Relaxed point defects in Al2BiSb (I-42d)

Each is one defect in a periodic cell, named by the atoms that it adds and removes. Nearby atoms may have rearranged, and its site needn't be the most stable one. Unless it was free, the lattice is the bulk crystal's, which may come from another functional.

Nb in place of one Al atom (Al23Bi12NbSb12, charge -1, atomic moments summing to 2.1 μB), loosely relaxed in r2SCAN:
48
Lattice="3.1381 -9.4144 -6.2505 3.1381 9.4144 -6.2505 9.4144 -3.1381 6.2505" pbc="T T T"
Bi 6.253 -3.098 -9.418
Bi 6.258 3.099 -9.363
Sb 9.383 -0.037 -9.326
Al 4.699 -4.718 -7.859
Al 7.848 -1.552 -7.782
Al 4.686 1.514 -7.792
Sb 6.471 -6.083 -6.436
Sb 6.272 -0.012 -6.257
Sb 6.255 6.272 -6.253
Bi 3.139 -3.138 -6.236
Bi 9.463 -3.138 -6.224
Bi 15.649 -3.149 -6.181
Nb 4.934 -7.721 -4.807
Al 7.836 -4.672 -4.655
Al 13.987 -4.723 -4.722
Al 4.765 -1.559 -4.676
Al 11.075 -1.556 -4.678
Al 7.816 1.569 -4.74
Al 4.738 4.712 -4.693
Sb 6.313 3.14 -3.199
Bi 9.413 -6.302 -3.106
Sb 6.266 -3.141 -3.12
Sb 12.538 -3.15 -3.111
Bi 3.122 -0.008 -3.108
Bi 9.405 -0.007 -3.138
Sb 12.535 3.147 -3.119
Bi 9.408 6.276 -3.124
Al 7.856 -7.963 -1.559
Al 4.666 -4.656 -1.572
Al 7.833 -1.629 -1.552
Al 4.766 1.639 -1.629
Al 10.967 1.62 -1.565
Al 7.835 4.636 -1.571
Al 10.986 -10.948 -1.537
Al 10.974 -4.658 -1.545
Al 1.522 -1.615 -1.523
Sb 9.451 -9.407 0.021
Bi 6.301 -6.273 -0.041
Sb 9.403 -3.144 0.007
Bi 6.239 -0.021 0
Bi 12.513 -0.009 0.012
Sb 9.366 3.095 -0.015
Al 10.936 -7.841 1.608
Al 7.887 -4.712 1.567
Al 4.601 -1.579 1.592
Al 10.901 -1.572 1.586
Al 7.872 1.54 1.564
Sb 9.389 -0.004 3.137

Nb in place of one Al atom (Al23Bi12NbSb12, charge +1, atomic moments summing to 0.8 μB), loosely relaxed in r2SCAN:
48
Lattice="3.1381 -9.4144 -6.2505 3.1381 9.4144 -6.2505 9.4144 -3.1381 6.2505" pbc="T T T"
Bi 6.284 -3.146 -9.392
Sb 9.493 -0.068 -9.35
Bi 6.211 3.187 -9.383
Al 4.682 -4.742 -7.843
Al 7.824 -1.525 -7.795
Al 4.672 1.496 -7.795
Sb 6.308 -6.235 -6.271
Bi 3.148 -3.109 -6.269
Bi 9.43 -3.124 -6.259
Sb 6.279 0.016 -6.258
Sb 6.271 6.268 -6.262
Bi 15.643 -3.167 -6.239
Nb 4.785 -7.852 -4.655
Al 7.802 -4.666 -4.672
Al 14.013 -4.745 -4.667
Al 4.769 -1.548 -4.693
Al 11.048 -1.548 -4.695
Al 7.788 1.573 -4.688
Al 4.771 4.7 -4.698
Bi 9.429 -6.262 -3.142
Sb 6.269 -3.115 -3.134
Sb 12.541 -3.13 -3.142
Bi 3.13 0.014 -3.144
Bi 9.416 0.005 -3.139
Sb 6.283 3.149 -3.14
Al 10.976 -10.9 -1.599
Al 7.886 -7.881 -1.556
Al 4.734 -4.634 -1.558
Al 10.981 -4.63 -1.57
Al 1.593 -1.632 -1.582
Al 7.855 -1.622 -1.574
Al 4.724 1.623 -1.597
Al 10.976 1.633 -1.576
Al 7.84 4.653 -1.565
Sb 9.438 -9.415 -0.004
Bi 6.282 -6.283 -0.004
Sb 9.412 -3.132 -0.015
Bi 6.289 0.012 -0.025
Bi 12.542 0.016 -0.012
Sb 9.403 3.13 -0.022
Al 10.896 -7.78 1.523
Al 7.909 -4.695 1.542
Al 4.692 -1.599 1.511
Al 10.92 -1.566 1.542
Al 7.905 1.575 1.553
Sb 9.395 -6.25 3.124
Bi 6.285 -3.153 3.121
Sb 9.42 0.001 3.1

Nb in place of one Al atom (Al23Bi12NbSb12, charge +2), loosely relaxed in HSE06:
48
Lattice="3.1381 -9.4144 -6.2505 3.1381 9.4144 -6.2505 9.4144 -3.1381 6.2505" pbc="T T T"
Bi 6.281 0.003 -12.458
Bi 6.285 -3.162 -9.385
Sb 9.456 -0.045 -9.36
Al 4.653 -4.746 -7.843
Al 7.803 -1.531 -7.787
Al 4.663 1.465 -7.789
Sb 6.248 -6.283 -6.252
Bi 3.145 -3.107 -6.263
Bi 9.402 -3.148 -6.258
Sb 6.279 6.257 -6.251
Sb 6.277 0.013 -6.249
Sb 12.55 -0.013 -6.239
Bi 9.419 3.129 -6.227
Al 4.771 -1.553 -4.688
Al 11.019 -1.564 -4.684
Al 7.776 1.567 -4.672
Al 4.778 4.687 -4.692
Nb 4.78 -7.858 -4.643
Al 14.01 -4.753 -4.635
Al 7.781 -4.692 -4.646
Bi 3.127 0.013 -3.152
Bi 3.115 -6.261 -3.148
Bi 9.429 -6.273 -3.135
Sb 6.267 -3.116 -3.131
Sb 12.53 -3.135 -3.141
Bi 9.41 0.004 -3.131
Sb 6.268 3.138 -3.122
Bi 9.419 6.26 -3.112
Al 10.964 -10.874 -1.593
Al 10.97 -4.631 -1.563
Al 1.627 -1.646 -1.582
Al 7.854 -1.627 -1.569
Al 4.718 1.595 -1.591
Al 10.98 1.628 -1.574
Al 7.831 4.64 -1.559
Al 7.878 -7.867 -1.544
Al 4.761 -4.63 -1.542
Sb 9.409 -3.133 -0.011
Bi 6.3 0.019 -0.018
Bi 12.551 0.012 -0.013
Sb 9.418 3.138 -0.022
Al 10.891 -7.784 1.502
Al 4.695 -1.588 1.5
Al 10.917 -1.567 1.538
Al 7.926 -4.694 1.554
Al 7.917 1.583 1.557
Sb 9.412 -6.261 3.138
Sb 9.415 -0.005 3.099

Nb in place of one Al atom (Al23Bi12NbSb12, charge +1, atomic moments summing to 0.8 μB), relaxed in HSE06:
48
Lattice="3.1381 -9.4144 -6.2505 3.1381 9.4144 -6.2505 9.4144 -3.1381 6.2505" pbc="T T T"
Bi 6.28 -3.148 -9.388
Sb 9.47 -0.048 -9.366
Al 4.681 -4.752 -7.832
Al 7.825 -1.521 -7.8
Al 4.678 1.492 -7.801
Sb 6.299 -6.247 -6.258
Bi 3.148 -3.109 -6.268
Bi 9.427 -3.125 -6.255
Sb 6.28 0.015 -6.26
Bi 15.661 -3.151 -6.224
Nb 4.783 -7.845 -4.66
Al 7.796 -4.675 -4.673
Al 14.019 -4.738 -4.669
Al 4.772 -1.549 -4.692
Al 11.051 -1.547 -4.694
Al 7.788 1.574 -4.691
Al 4.774 4.7 -4.698
Bi 9.427 -6.264 -3.141
Bi 3.088 -6.241 -3.145
Sb 6.273 -3.118 -3.137
Sb 12.542 -3.132 -3.142
Bi 3.132 0.016 -3.144
Bi 9.417 0.007 -3.139
Sb 6.281 3.145 -3.139
Al 10.979 -10.896 -1.59
Al 7.879 -7.885 -1.563
Al 4.734 -4.635 -1.565
Al 10.98 -4.63 -1.57
Al 1.593 -1.628 -1.578
Al 7.853 -1.623 -1.574
Al 4.719 1.626 -1.589
Al 10.979 1.638 -1.575
Al 7.84 4.65 -1.566
Sb 9.434 -9.411 -0.007
Bi 6.283 -6.281 -0.008
Sb 3.135 -3.146 -0.016
Sb 9.411 -3.133 -0.016
Bi 6.286 0.012 -0.024
Bi 12.544 0.012 -0.012
Sb 9.402 3.131 -0.017
Al 10.902 -7.79 1.52
Al 7.915 -4.697 1.545
Al 4.677 -1.591 1.512
Al 10.914 -1.565 1.544
Al 7.905 1.572 1.555
Sb 9.406 -6.254 3.121
Bi 6.286 -3.146 3.119
Sb 9.418 0.002 3.105

Nb in place of one Al atom (Al23Bi12NbSb12, atomic moments summing to 1.6 μB), relaxed in HSE06:
48
Lattice="3.1381 -9.4144 -6.2505 3.1381 9.4144 -6.2505 9.4144 -3.1381 6.2505" pbc="T T T"
Bi 6.27 -3.129 -9.394
Sb 9.464 -0.049 -9.311
Bi 6.236 3.177 -9.34
Al 4.7 -4.754 -7.836
Al 7.842 -1.531 -7.79
Al 4.683 1.51 -7.795
Sb 6.311 -6.238 -6.306
Sb 6.277 0.003 -6.256
Bi 9.424 -3.143 -6.232
Nb 4.794 -7.843 -4.663
Al 7.785 -4.705 -4.681
Al 14.036 -4.717 -4.7
Al 4.768 -1.562 -4.69
Al 11.056 -1.56 -4.683
Al 7.8 1.573 -4.706
Al 4.767 4.708 -4.692
Sb 6.293 3.138 -3.155
Bi 9.415 -6.283 -3.128
Sb 6.269 -3.137 -3.131
Sb 12.552 -3.14 -3.131
Bi 3.132 -0.001 -3.131
Bi 9.414 0 -3.131
Al 10.972 -10.924 -1.573
Al 4.701 -4.629 -1.55
Al 10.981 -4.643 -1.568
Al 1.561 -1.634 -1.57
Al 7.84 -1.629 -1.566
Al 4.721 1.643 -1.595
Al 10.98 1.634 -1.566
Al 7.838 4.649 -1.566
Al 7.881 -7.92 -1.542
Sb 9.444 -9.42 0.015
Bi 6.292 -6.274 -0.02
Bi 12.555 -6.27 -0.01
Sb 3.127 -3.128 0
Sb 9.409 -3.14 -0.01
Bi 6.265 0.004 -0.016
Bi 12.529 0 0.012
Sb 9.396 3.127 -0.01
Bi 12.525 6.258 -0.013
Al 10.919 -7.824 1.563
Al 7.906 -4.704 1.558
Al 4.643 -1.571 1.553
Al 10.903 -1.574 1.57
Al 7.896 1.562 1.557
Sb 9.405 -6.27 3.115
Bi 6.273 -3.14 3.111
Sb 9.399 -0.002 3.121

Nb in place of one Al atom (Al23Bi12NbSb12, charge -1, atomic moments summing to 2.1 μB), relaxed in HSE06:
48
Lattice="3.1381 -9.4144 -6.2505 3.1381 9.4144 -6.2505 9.4144 -3.1381 6.2505" pbc="T T T"
Bi 6.247 0.004 -12.425
Bi 6.252 -3.094 -9.42
Bi 6.271 3.085 -9.371
Sb 9.372 -0.027 -9.331
Al 4.702 -4.722 -7.86
Al 7.852 -1.544 -7.788
Al 4.692 1.515 -7.796
Sb 6.457 -6.09 -6.431
Sb 6.274 -0.013 -6.259
Sb 6.255 6.282 -6.254
Bi 3.139 -3.143 -6.234
Bi 9.458 -3.135 -6.218
Nb 4.94 -7.719 -4.812
Al 7.829 -4.68 -4.66
Al 13.999 -4.711 -4.729
Al 4.765 -1.559 -4.676
Al 11.081 -1.553 -4.681
Al 7.815 1.569 -4.738
Al 4.746 4.714 -4.694
Sb 6.311 3.135 -3.193
Bi 9.409 -6.306 -3.105
Sb 6.262 -3.147 -3.121
Sb 12.542 -3.148 -3.113
Bi 3.119 -0.009 -3.104
Bi 9.406 -0.01 -3.134
Sb 12.541 3.143 -3.126
Al 7.852 -7.974 -1.561
Al 4.656 -4.659 -1.574
Al 7.826 -1.634 -1.551
Al 4.758 1.643 -1.622
Al 10.969 1.626 -1.563
Al 7.835 4.639 -1.571
Al 10.991 -10.953 -1.534
Al 10.976 -4.658 -1.548
Al 1.51 -1.613 -1.52
Sb 9.458 -9.406 0.019
Bi 6.299 -6.275 -0.048
Sb 9.403 -3.146 0.006
Bi 6.234 -0.02 0.005
Bi 12.515 -0.011 0.014
Sb 9.368 3.101 -0.011
Al 10.942 -7.855 1.615
Al 7.889 -4.715 1.568
Al 4.588 -1.571 1.6
Al 10.897 -1.572 1.588
Al 7.876 1.54 1.564
Bi 6.27 -3.133 3.119
Sb 9.388 -0.006 3.139

Nb in place of one Al atom (Al23Bi12NbSb12, charge -2, atomic moments summing to 2.6 μB), relaxed in HSE06:
48
Lattice="3.1381 -9.4144 -6.2505 3.1381 9.4144 -6.2505 9.4144 -3.1381 6.2505" pbc="T T T"
Bi 6.271 -3.006 -9.442
Bi 6.325 3.11 -9.308
Sb 9.397 -0.026 -9.209
Al 4.63 -4.667 -8.032
Al 4.71 1.515 -7.795
Al 7.933 -1.634 -7.684
Sb 6.378 -6.126 -6.768
Sb 6.3 -0.031 -6.271
Sb 6.251 6.348 -6.196
Bi 3.309 -9.188 -6.123
Sb 12.61 -0.048 -6.148
Bi 9.242 -3.391 -6.005
Al 14.114 -4.566 -4.796
Al 7.846 1.571 -4.759
Al 11.003 -1.668 -4.734
Al 4.758 -1.601 -4.74
Al 4.745 4.744 -4.671
Nb 5.233 -7.487 -4.647
Al 7.293 -5.22 -4.462
Bi 3.103 -0.053 -3.192
Bi 9.429 -0.022 -3.154
Sb 6.364 3.161 -3.224
Bi 9.416 -6.358 -3.111
Sb 6.2 -3.165 -3.117
Sb 12.557 -3.14 -3.123
Al 4.78 1.596 -1.773
Al 10.98 -4.666 -1.58
Al 7.814 -1.641 -1.591
Al 10.971 1.648 -1.577
Al 11.032 -10.934 -1.51
Al 7.927 -8.014 -1.5
Al 4.63 -4.61 -1.494
Al 1.51 -1.55 -1.482
Al 7.779 4.713 -1.514
Bi 6.336 -6.267 -0.058
Bi 12.526 -6.332 -0.022
Sb 9.387 -3.155 -0.025
Bi 6.218 0.001 -0.044
Bi 12.531 0.012 0.005
Sb 9.426 3.194 -0.033
Al 10.887 -1.567 1.539
Al 7.888 1.591 1.473
Al 7.882 -4.701 1.593
Al 10.96 -7.882 1.669
Al 4.6 -1.505 1.656
Sb 9.329 -0.002 3.044
Sb 9.429 -6.242 3.141
Bi 6.274 -3.102 3.156

Nb in place of one Al atom (Al23Bi12NbSb12, charge -4), loosely relaxed in HSE06:
48
Lattice="3.1381 -9.4144 -6.2505 3.1381 9.4144 -6.2505 9.4144 -3.1381 6.2505" pbc="T T T"
Al 5.564 -0.609 -10.158
Bi 6.287 -3.129 -9.31
Al 4.744 -4.831 -7.826
Al 7.961 -1.546 -7.817
Al 4.643 1.654 -7.759
Sb 6.25 -0.031 -6.338
Sb 12.493 -0.026 -6.309
Sb 6.079 -6.514 -6.246
Bi 9.435 -3.253 -6.236
Nb 4.078 -8.503 -5.32
Al 7.679 -4.867 -4.799
Al 4.759 -1.629 -4.765
Al 11.054 -1.624 -4.686
Al 7.751 1.539 -4.746
Al 4.75 4.774 -4.691
Sb 6.086 -9.447 -3.37
Bi 3.081 -6.455 -3.364
Bi 9.354 -6.359 -3.165
Sb 6.241 -3.231 -3.194
Bi 3.16 -0.048 -3.182
Sb 6.294 3.172 -3.187
Bi 9.39 -0.033 -3.145
Sb 12.515 -3.098 -2.993
Al 7.707 -8.052 -1.707
Al 4.588 -4.787 -1.714
Al 7.788 -1.68 -1.59
Al 4.68 1.688 -1.647
Al 10.884 1.738 -1.589
Al 7.949 4.613 -1.62
Al 10.941 -4.723 -1.547
Al 11.821 -10.334 -0.714
Al 2.324 -0.731 -0.61
Bi 11.933 5.573 -0.581
Bi 6.247 -6.319 -0.099
Sb 3.177 -3.194 -0.062
Bi 12.478 -6.413 0.014
Sb 9.34 -3.213 0.011
Bi 6.158 -0.068 -0.024
Bi 12.446 0.088 0.038
Sb 9.431 3.203 0.088
Al 7.874 1.551 1.446
Al 10.876 -1.588 1.579
Al 10.708 -7.873 1.666
Al 7.792 -4.77 1.652
Al 4.647 -1.738 1.672
Sb 9.369 0.023 3.092
Sb 9.431 -6.171 3.217
Bi 6.439 -3.013 3.298

Nb in place of one Al atom (Al23Bi12NbSb12, charge -3, atomic moments summing to 0.7 μB), loosely relaxed in HSE06:
48
Lattice="3.1381 -9.4144 -6.2505 3.1381 9.4144 -6.2505 9.4144 -3.1381 6.2505" pbc="T T T"
Al 5.457 -0.652 -10.27
Sb 9.21 -0.043 -9.617
Bi 6.294 -3.11 -9.305
Al 4.727 -4.806 -7.829
Al 7.953 -1.54 -7.801
Al 4.66 1.64 -7.77
Sb 6.075 -6.507 -6.261
Sb 6.268 -0.015 -6.327
Sb 12.451 0.023 -6.266
Bi 9.423 -3.243 -6.223
Nb 4.101 -8.545 -5.386
Al 7.664 -4.859 -4.782
Al 4.787 -1.62 -4.767
Al 11.022 -1.606 -4.663
Al 7.752 1.553 -4.722
Al 4.753 4.772 -4.679
Bi 3.121 -6.483 -3.37
Bi 9.35 -6.349 -3.163
Sb 6.248 -3.216 -3.183
Bi 3.205 -0.028 -3.198
Sb 6.31 3.197 -3.164
Bi 9.38 -0.014 -3.119
Sb 12.495 -3.088 -2.996
Sb 12.565 3.227 -3.017
Al 7.683 -8.018 -1.706
Al 4.622 -4.798 -1.713
Al 7.79 -1.673 -1.577
Al 4.697 1.7 -1.647
Al 7.956 4.622 -1.572
Al 10.926 -4.712 -1.542
Al 10.884 1.726 -1.545
Al 11.612 -10.492 -0.834
Al 2.33 -0.808 -0.695
Bi 11.965 5.473 -0.706
Bi 6.258 -6.303 -0.058
Bi 12.494 -6.37 0.009
Sb 3.21 -3.223 -0.043
Sb 9.344 -3.195 0.021
Bi 6.178 -0.045 -0.026
Bi 12.467 0.074 0.044
Sb 9.448 3.211 0.134
Al 7.877 1.548 1.479
Al 10.885 -1.597 1.587
Al 10.788 -7.859 1.677
Al 7.81 -4.734 1.671
Al 4.655 -1.696 1.654
Sb 9.383 0.014 3.115
Bi 6.421 -2.984 3.319
